Relaxed structures from a DFT study of SiH2F2 adsorbed on Ru/Si-terminated CsCl-type RuSi(110)

They can include metastable forms and reference structures, such as a clean host or a free molecule. Learned potentials proposed many of the starting structures, and made any amorphous part.

A slab (F2H2Ru32Si33), relaxed in rev-vdW-DF2 with the first 32 atoms held:
69
Lattice="10.1525 0 0 -3.3842 9.5719 0 0 0 22.5" pbc="T T F"
Ru 0.846 1.196 6
Si 3.384 1.196 6
Ru 5.922 1.196 6
Si 8.46 1.196 6
Si 0 3.59 6
Ru 2.538 3.59 6
Si 5.076 3.59 6
Ru 7.614 3.59 6
Ru -0.846 5.982 6
Si 1.692 5.982 6
Ru 4.23 5.982 6
Si 6.768 5.982 6
Si -1.692 8.375 6
Ru 0.846 8.375 6
Si 3.384 8.375 6
Ru 5.922 8.375 6
Si 0 0 8.072
Ru 2.538 0 8.072
Si 5.076 0 8.072
Ru 7.614 0 8.072
Ru -0.846 2.393 8.072
Si 1.692 2.393 8.072
Ru 4.23 2.393 8.072
Si 6.768 2.393 8.072
Si -1.692 4.786 8.072
Ru 0.846 4.786 8.072
Si 3.384 4.786 8.072
Ru 5.922 4.786 8.072
Ru -2.538 7.179 8.072
Si 0 7.179 8.072
Ru 2.538 7.179 8.072
Si 5.076 7.179 8.072
Ru 0.891 1.166 10.141
Ru 5.877 1.228 10.142
Ru 2.582 3.557 10.142
Ru 7.613 3.585 10.082
Ru -0.842 5.986 10.082
Ru 4.226 5.98 10.082
Ru 0.802 8.408 10.141
Ru 5.924 8.38 10.082
Si 3.384 1.196 10.178
Si 8.46 1.196 10.177
Si -0.013 3.599 10.182
Si 5.098 3.62 10.159
Si 1.692 5.982 10.177
Si 6.768 5.982 10.165
Si -1.713 8.345 10.159
Si 3.397 8.366 10.182
Ru 7.644 0.002 12.12
Ru 9.277 2.391 12.12
Ru 0.838 4.814 12.12
Ru 5.928 4.793 12.11
Ru 2.546 7.151 12.12
Ru 7.609 7.171 12.11
Si 1.612 2.45 12.197
Si 1.773 9.515 12.197
Si 10.149 0.005 12.279
Ru 4.232 2.396 12.324
Si 6.772 2.387 12.279
Si -1.684 4.78 12.28
Si 3.378 4.787 12.279
Si 0.006 7.178 12.278
Si 5.068 7.184 12.28
Ru -0.849 9.569 12.323
H 4.424 2.663 13.971
H -1.033 9.301 13.972
Si 3.385 1.197 14.215
F 4.412 0.469 15.213
F 2.359 1.925 15.215

A slab (F2H2Ru32Si33), relaxed in rev-vdW-DF2 with the first 32 atoms held:
69
Lattice="10.1525 0 0 -3.3842 9.5719 0 0 0 22.5" pbc="T T F"
Ru 0.846 1.196 6
Si 3.384 1.196 6
Ru 5.922 1.196 6
Si 8.46 1.196 6
Si 0 3.59 6
Ru 2.538 3.59 6
Si 5.076 3.59 6
Ru 7.614 3.59 6
Ru -0.846 5.982 6
Si 1.692 5.982 6
Ru 4.23 5.982 6
Si 6.768 5.982 6
Si -1.692 8.375 6
Ru 0.846 8.375 6
Si 3.384 8.375 6
Ru 5.922 8.375 6
Si 0 0 8.072
Ru 2.538 0 8.072
Si 5.076 0 8.072
Ru 7.614 0 8.072
Ru -0.846 2.393 8.072
Si 1.692 2.393 8.072
Ru 4.23 2.393 8.072
Si 6.768 2.393 8.072
Si -1.692 4.786 8.072
Ru 0.846 4.786 8.072
Si 3.384 4.786 8.072
Ru 5.922 4.786 8.072
Ru -2.538 7.179 8.072
Si 0 7.179 8.072
Ru 2.538 7.179 8.072
Si 5.076 7.179 8.072
Ru 0.902 1.156 10.15
Si 3.406 1.227 10.148
Ru 5.924 1.188 10.094
Ru 2.529 3.59 10.093
Ru 7.616 3.591 10.082
Ru -0.849 5.992 10.101
Ru 4.232 5.984 10.082
Ru 5.933 8.376 10.1
Si 8.454 1.197 10.184
Si -0.004 3.597 10.181
Si 5.077 3.59 10.172
Si 1.695 5.976 10.182
Si 6.765 5.978 10.183
Si -1.72 8.338 10.159
Ru 0.787 8.417 10.15
Si 3.393 8.375 10.181
Ru 4.218 2.38 12.112
Ru 9.3 2.402 12.115
Ru 0.839 4.79 12.134
Ru 5.913 4.772 12.114
Ru -2.535 7.181 12.141
Ru 2.551 7.176 12.114
Ru 4.237 9.565 12.134
Si 10.137 0.033 12.246
Si 1.665 2.424 12.239
Si 0.04 7.17 12.234
Si 1.728 9.557 12.247
Si 6.769 2.385 12.283
Si 3.378 4.786 12.285
Si 8.454 4.771 12.266
Si 5.066 7.167 12.268
Ru -0.843 9.57 12.397
H 2.992 0.791 13.757
Si -1.288 8.847 14.637
F -2.273 7.524 14.675
F 1.25 0.34 15.502
H -0.135 8.44 15.484
